Relaxed structures: BaMg5P4

A uniaxial stress strained BaMg5P4 along [1-100]. Positive strain is tensile. Indices refer to the conventional cell of the ordered crystal (P-3m1). The atoms and the rest of the lattice relaxed, so that the only stress is the imposed one.

BaMg5P4 (P-3m1), relaxed in vdW-DF2 (VASP):
{"group": "P-3m1", "cell": {"a": 4.31, "c": 14.444}, "sites": [["Ba", "1a", 0, 0, 0], ["Mg", "1b", 0, 0, 0.5], ["Mg", "2d", "1/3", "2/3", 0.205], ["Mg", "2d", "1/3", "2/3", 0.6622], ["P", "2d", "1/3", "2/3", 0.3903], ["P", "2d", "1/3", "2/3", 0.8478]]}

BaMg5P4 (P-3m1), +0.75% uniaxial strain along [1-100], relaxed in r2SCAN (our DFT code):
{"group": "C2/m", "cell": {"a": 7.425, "b": 4.24, "c": 14.137, "beta": 90.2}, "sites": [["Ba", "2a", 0, 0, 0], ["Mg", "2c", 0, 0, 0.5], ["Mg", "4i", 0.1637, 0.5, 0.7942], ["Mg", "4i", 0.1687, 0.5, 0.3393], ["P", "4i", 0.1627, 0.5, 0.6074], ["P", "4i", 0.1682, 0.5, 0.1518]]}

BaMg5P4 (P-3m1), +0.75% uniaxial strain along [1-100], relaxed in PBEsol (our DFT code):
{"group": "C2/m", "cell": {"a": 7.401, "b": 4.227, "c": 13.964, "beta": 90.15}, "sites": [["Ba", "2a", 0, 0, 0], ["Mg", "2c", 0, 0, 0.5], ["Mg", "4i", 0.164, 0.5, 0.7952], ["Mg", "4i", 0.1681, 0.5, 0.3393], ["P", "4i", 0.1634, 0.5, 0.6059], ["P", "4i", 0.168, 0.5, 0.1494]]}

BaMg5P4 (P-3m1), +0.75% uniaxial strain along [1-100], relaxed in vdW-DF2 (VASP):
{"group": "C2/m", "cell": {"a": 7.521, "b": 4.286, "c": 14.441, "beta": 90.58}, "sites": [["Ba", "2a", 0, 0, 0], ["Mg", "2c", 0, 0, 0.5], ["Mg", "4i", 0.1612, 0.5, 0.7951], ["Mg", "4i", 0.1719, 0.5, 0.3377], ["P", "4i", 0.1578, 0.5, 0.6099], ["P", "4i", 0.1702, 0.5, 0.1522]]}

BaMg5P4 (P-3m1), +1.5% uniaxial strain along [1-100], relaxed in r2SCAN (our DFT code):
{"group": "C2/m", "cell": {"a": 7.481, "b": 4.225, "c": 14.125, "beta": 90.41}, "sites": [["Ba", "2a", 0, 0, 0], ["Mg", "2c", 0, 0, 0.5], ["Mg", "4i", 0.1608, 0.5, 0.7943], ["Mg", "4i", 0.1708, 0.5, 0.3393], ["P", "4i", 0.1587, 0.5, 0.6075], ["P", "4i", 0.1698, 0.5, 0.1518]]}

BaMg5P4 (P-3m1), +1.5% uniaxial strain along [1-100], relaxed in PBEsol (our DFT code):
{"group": "C2/m", "cell": {"a": 7.457, "b": 4.213, "c": 13.948, "beta": 90.3}, "sites": [["Ba", "2a", 0, 0, 0], ["Mg", "2c", 0, 0, 0.5], ["Mg", "4i", 0.1614, 0.5, 0.7953], ["Mg", "4i", 0.1696, 0.5, 0.3394], ["P", "4i", 0.1602, 0.5, 0.6059], ["P", "4i", 0.1693, 0.5, 0.1494]]}

BaMg5P4 (P-3m1), +1.5% uniaxial strain along [1-100], relaxed in vdW-DF2 (VASP):
{"group": "C2/m", "cell": {"a": 7.577, "b": 4.267, "c": 14.444, "beta": 91.03}, "sites": [["Ba", "2a", 0, 0, 0], ["Mg", "2c", 0, 0, 0.5], ["Mg", "4i", 0.1568, 0.5, 0.7952], ["Mg", "4i", 0.1761, 0.5, 0.3376], ["P", "4i", 0.1505, 0.5, 0.6102], ["P", "4i", 0.1729, 0.5, 0.1521]]}

BaMg5P4 (P-3m1), +2.25% uniaxial strain along [1-100], relaxed in r2SCAN (our DFT code):
{"group": "C2/m", "cell": {"a": 7.536, "b": 4.211, "c": 14.114, "beta": 90.62}, "sites": [["Ba", "2a", 0, 0, 0], ["Mg", "2c", 0, 0, 0.5], ["Mg", "4i", 0.1581, 0.5, 0.7944], ["Mg", "4i", 0.1728, 0.5, 0.3394], ["P", "4i", 0.1548, 0.5, 0.6076], ["P", "4i", 0.1713, 0.5, 0.1518]]}

BaMg5P4 (P-3m1), +2.25% uniaxial strain along [1-100], relaxed in PBEsol (our DFT code):
{"group": "C2/m", "cell": {"a": 7.512, "b": 4.201, "c": 13.934, "beta": 90.45}, "sites": [["Ba", "2a", 0, 0, 0], ["Mg", "2c", 0, 0, 0.5], ["Mg", "4i", 0.1591, 0.5, 0.7954], ["Mg", "4i", 0.1711, 0.5, 0.3395], ["P", "4i", 0.157, 0.5, 0.606], ["P", "4i", 0.1705, 0.5, 0.1494]]}

BaMg5P4 (P-3m1), +2.25% uniaxial strain along [1-100], relaxed in vdW-DF2 (VASP):
{"group": "C2/m", "cell": {"a": 7.633, "b": 4.251, "c": 14.443, "beta": 91.37}, "sites": [["Ba", "2a", 0, 0, 0], ["Mg", "2c", 0, 0, 0.5], ["Mg", "4i", 0.1535, 0.5, 0.7954], ["Mg", "4i", 0.1792, 0.5, 0.3374], ["P", "4i", 0.145, 0.5, 0.6106], ["P", "4i", 0.175, 0.5, 0.152]]}

BaMg5P4 (P-3m1), +2.25% uniaxial strain along [1-100], other dimensions held, relaxed in r2SCAN (our DFT code):
{"group": "C2/m", "cell": {"a": 7.536, "b": 4.255, "c": 14.151, "beta": 90.0}, "sites": [["Ba", "2a", 0, 0, 0], ["Mg", "2c", 0, 0, 0.5], ["Mg", "4i", 0.1613, 0.5, 0.7944], ["Mg", "4i", 0.1701, 0.5, 0.3394], ["P", "4i", 0.16, 0.5, 0.6078], ["P", "4i", 0.1697, 0.5, 0.1519]]}

BaMg5P4 (P-3m1), +2.25% uniaxial strain along [1-100], other dimensions held, relaxed in PBEsol (our DFT code):
{"group": "C2/m", "cell": {"a": 7.512, "b": 4.241, "c": 13.981, "beta": 90.0}, "sites": [["Ba", "2a", 0, 0, 0], ["Mg", "2c", 0, 0, 0.5], ["Mg", "4i", 0.1617, 0.5, 0.7955], ["Mg", "4i", 0.1694, 0.5, 0.3395], ["P", "4i", 0.1607, 0.5, 0.6062], ["P", "4i", 0.1693, 0.5, 0.1495]]}

BaMg5P4 (P-3m1), +2.25% uniaxial strain along [1-100], other dimensions held, relaxed in vdW-DF2 (VASP):
{"group": "C2/m", "cell": {"a": 7.632, "b": 4.31, "c": 14.445, "beta": 90.0}, "sites": [["Ba", "2a", 0, 0, 0], ["Mg", "2c", 0, 0, 0.5], ["Mg", "4i", 0.16, 0.5, 0.7953], ["Mg", "4i", 0.1721, 0.5, 0.3377], ["P", "4i", 0.1573, 0.5, 0.6103], ["P", "4i", 0.171, 0.5, 0.1522]]}
